Relaxed surfaces of SrTiO3 (Pm-3m)

Miller indices refer to the conventional cell with roughly a = 3.9 Å. A slab's termination, or an adsorbate's site, needn't be the most stable one. Unless it was free, the lattice is the bulk crystal's, which may come from another functional.

A (110) slab (18 O, 6 Sr and 6 Ti atoms), relaxed in r2SCAN+rVV10:
30
Lattice="3.897 0 0 0 5.5112 0 0 0 31.9337" pbc="T T F"
O 1.949 1.626 8.035
O 0 5.333 8.967
Ti 1.949 0.23 9.083
Sr 0 2.788 9.056
O 1.949 3.9 10.269
O 1.949 1.149 10.642
O 0 2.699 11.814
Ti 1.949 2.844 11.794
Sr 0 0.029 11.874
O 1.949 4.205 13.077
O 1.949 1.448 13.331
Ti 1.949 0.078 14.602
Sr 0 2.797 14.564
O 0 5.461 14.586
O 1.949 3.988 15.855
O 1.949 1.232 16.078
O 0 2.705 17.348
Ti 1.949 2.833 17.332
Sr 0 0.041 17.37
O 1.949 4.203 18.602
O 1.949 1.449 18.857
Ti 1.949 0.089 20.14
Sr 0 2.784 20.06
O 0 5.455 20.12
O 1.949 3.905 21.291
O 1.949 1.145 21.665
Sr 0 0.032 22.877
Ti 1.949 2.986 22.851
O 0 2.577 22.967
O 1.949 4.381 23.898

A (211) slab (21 O, 7 Sr and 7 Ti atoms), relaxed in r2SCAN+rVV10:
35
Lattice="5.5112 0 0 0 6.7499 0 0 0 26.5367" pbc="T T F"
O 0.121 6.648 7.338
Sr 0.08 2.051 8.449
Ti 0.055 5.533 8.644
O 2.868 1.96 8.656
O 1.393 4.36 9.126
O 4.094 4.518 9.067
Ti 2.836 3.243 9.874
O 0.086 6.734 10.048
Sr 2.833 6.692 10.214
O 1.489 2.229 10.921
O 4.304 2.308 10.86
Ti 0.09 1.178 11.689
Sr 0.091 4.462 11.736
O 2.838 4.54 11.658
O 1.438 0.003 12.472
O 4.213 0.032 12.454
O 0.082 2.25 13.268
Sr 2.843 2.25 13.268
Ti 2.833 5.625 13.268
O 1.438 4.496 14.064
O 4.213 4.468 14.082
Sr 0.091 0.037 14.8
Ti 0.09 3.322 14.848
O 2.838 6.71 14.879
O 1.489 2.271 15.616
O 4.304 2.192 15.677
Sr 2.833 4.558 16.323
O 0.086 4.516 16.489
Ti 2.836 1.257 16.663
O 1.393 0.14 17.411
O 4.094 6.731 17.469
O 2.868 2.54 17.88
Ti 0.055 5.716 17.893
Sr 0.08 2.449 18.087
O 0.121 4.602 19.199

A (210) slab (36 O, 12 Sr and 12 Ti atoms), relaxed in r2SCAN+rVV10:
60
Lattice="7.7941 0 0 0 8.714 0 0 0 25.8568" pbc="T T F"
O 6.69 1.929 7.217
O 1.167 3.7 7.819
Sr 7.663 8.527 7.758
O 3.956 2.902 8.33
Ti 5.734 2.373 8.576
O 1.899 6.899 8.567
Ti 2.151 2.619 8.683
O 6.032 6.845 8.665
O 1.632 0.867 9.142
Sr 4.027 5.343 9.404
Sr 0.166 5.232 9.452
O 5.945 0.873 9.598
O 6.175 3.61 9.902
Ti 2.027 7.815 10.058
Ti 5.903 7.723 10.24
O 1.998 3.317 10.369
O 0.061 7.804 10.406
O 3.926 7.897 10.35
O 2.081 6.073 11.117
Sr 0.067 1.68 11.237
O 5.816 6.088 11.245
Sr 4 1.656 11.33
O 3.997 4.236 11.9
O 0.091 4.366 12.021
O 1.999 0.155 12.067
Ti 2.067 4.434 12.069
Ti 5.939 4.362 12.097
O 5.964 8.653 12.16
O 5.942 2.55 12.736
Sr 0.087 6.965 12.909
Sr 3.985 6.977 12.948
O 2.045 2.678 13.121
O 2.067 5.29 13.696
Ti 5.964 0.795 13.788
Ti 2.042 0.867 13.759
O 3.988 0.862 13.836
O 5.896 5.073 13.79
O 0.1 0.992 13.957
Sr 0.103 3.572 14.527
Sr 3.964 3.548 14.62
O 1.919 7.855 14.612
O 5.978 7.869 14.74
O 5.895 1.911 15.488
O 0.029 6.046 15.507
O 3.958 6.138 15.451
Ti 2.006 6.219 15.616
Ti 5.924 6.128 15.799
O 2.278 1.619 15.955
O 2.048 4.355 16.259
Sr 4.063 8.711 16.404
Sr 0.13 8.599 16.453
O 5.53 4.361 16.715
Ti 6.048 2.609 17.174
O 2.135 7.098 17.192
Ti 1.837 2.855 17.281
O 5.796 7.044 17.29
O 0.059 2.326 17.527
O 5.064 1.528 18.038
Sr 3.766 5.416 18.099
O 2.793 3.299 18.639

A (100) slab (24 O, 8 Sr and 8 Ti atoms), relaxed in r2SCAN+rVV10:
40
Lattice="3.897 0 0 0 7.7941 0 0 0 30.9881" pbc="T T F"
O 0 1.521 7.569
Ti 1.949 1.994 7.798
O 1.949 3.686 7.897
Sr 0 4.125 9.534
O 1.949 1.604 9.56
O 1.949 6.086 9.677
Sr 0 0.039 9.778
O 1.949 3.898 11.344
O 0 1.971 11.51
Ti 1.949 5.915 11.487
Ti 1.949 2.03 11.642
O 0 5.847 11.626
O 1.949 0.027 11.777
Sr 0 0.037 13.549
O 1.949 2.153 13.49
Sr 0 3.953 13.541
O 1.949 5.696 13.583
O 1.949 0.023 15.332
O 0 1.973 15.44
Ti 1.949 5.887 15.429
O 0 5.87 15.548
Ti 1.949 1.99 15.559
O 1.949 3.92 15.656
Sr 0 0.056 17.447
O 1.949 1.799 17.405
Sr 0 3.934 17.439
O 1.949 6.05 17.498
O 1.949 3.924 19.211
Ti 1.949 5.927 19.346
O 0 1.95 19.362
Ti 1.949 2.018 19.501
O 0 5.868 19.478
O 1.949 0.001 19.644
Sr 0 3.936 21.211
O 1.949 2.189 21.311
O 1.949 5.501 21.428
Sr 0 0.228 21.454
O 1.949 7.583 23.091
Ti 1.949 5.891 23.19
O 0 5.418 23.419

A (110) slab (24 O, 8 Sr and 8 Ti atoms), relaxed in r2SCAN+rVV10 with the first 12 atoms held:
40
Lattice="3.897 0 0 0 5.5112 0 0 0 37.4449" pbc="T T F"
O 1.949 1.378 15.967
O 1.949 4.133 15.967
Sr 0 0 17.345
O 0 2.756 17.345
Ti 1.949 2.756 17.345
O 1.949 1.378 18.722
O 1.949 4.133 18.722
O 0 0 20.1
Ti 1.949 0 20.1
Sr 0 2.756 20.1
O 1.949 1.378 21.478
O 1.949 4.133 21.478
O 1.949 1.65 8.026
O 0 5.349 8.952
Ti 1.949 0.251 9.066
Sr 0 2.813 9.066
O 1.949 3.932 10.292
O 1.949 1.177 10.621
O 0 2.718 11.81
Ti 1.949 2.839 11.801
Sr 0 0.035 11.863
O 1.949 4.18 13.126
O 1.949 1.423 13.277
Ti 1.949 0.061 14.587
Sr 0 2.793 14.582
O 0 5.481 14.577
Sr 0 0.038 22.863
O 0 2.726 22.868
Ti 1.949 2.817 22.858
O 1.949 4.178 24.167
O 1.949 1.425 24.319
Ti 1.949 0.083 25.644
Sr 0 2.79 25.582
O 0 5.473 25.635
O 1.949 3.932 26.824
O 1.949 1.177 27.153
Sr 0 0.057 28.379
Ti 1.949 3.007 28.379
O 0 2.593 28.493
O 1.949 4.406 29.419

A (211) slab (33 O, 11 Sr and 11 Ti atoms), relaxed in r2SCAN+rVV10 with the first 17 atoms held:
55
Lattice="5.5112 0 0 0 6.7499 0 0 0 32.9005" pbc="T T F"
O 1.378 4.5 14.064
O 4.133 4.5 14.064
Sr 0 0 14.859
O 2.756 0 14.859
Ti 0 3.375 14.859
O 1.378 2.25 15.655
O 4.133 2.25 15.655
Ti 2.756 1.125 16.45
O 0 4.5 16.45
Sr 2.756 4.5 16.45
O 1.378 0 17.246
O 4.133 0 17.246
Sr 0 2.25 18.041
O 2.756 2.25 18.041
Ti 0 5.625 18.041
O 1.378 4.5 18.837
O 4.133 4.5 18.837
O 0.042 6.639 7.335
Sr 0 2.041 8.449
O 2.785 1.951 8.635
Ti 5.481 5.53 8.644
O 1.305 4.352 9.132
O 4.002 4.519 9.069
Ti 2.755 3.223 9.857
O 0 6.733 10.044
Sr 2.746 6.694 10.199
O 1.409 2.225 10.915
O 4.219 2.314 10.853
Ti 0.004 1.171 11.712
Sr 0.009 4.451 11.715
O 2.75 4.541 11.655
O 4.111 0.039 12.437
O 1.346 6.743 12.468
Ti 2.752 5.586 13.229
Sr 2.757 2.247 13.251
O 5.51 2.252 13.272
Sr 2.757 0.003 19.65
O 5.51 6.748 19.628
Ti 2.752 3.414 19.671
O 1.346 2.257 20.433
O 4.111 2.211 20.464
Ti 0.004 1.079 21.188
Sr 0.009 4.549 21.185
O 2.75 4.459 21.245
O 1.409 0.025 21.985
O 4.219 6.686 22.048
Sr 2.746 2.306 22.701
O 0 2.267 22.857
Ti 2.755 5.777 23.043
O 4.002 4.48 23.832
O 1.305 4.647 23.769
O 2.785 0.299 24.265
Ti 5.481 3.47 24.257
Sr 0 0.209 24.452
O 0.042 2.361 25.566
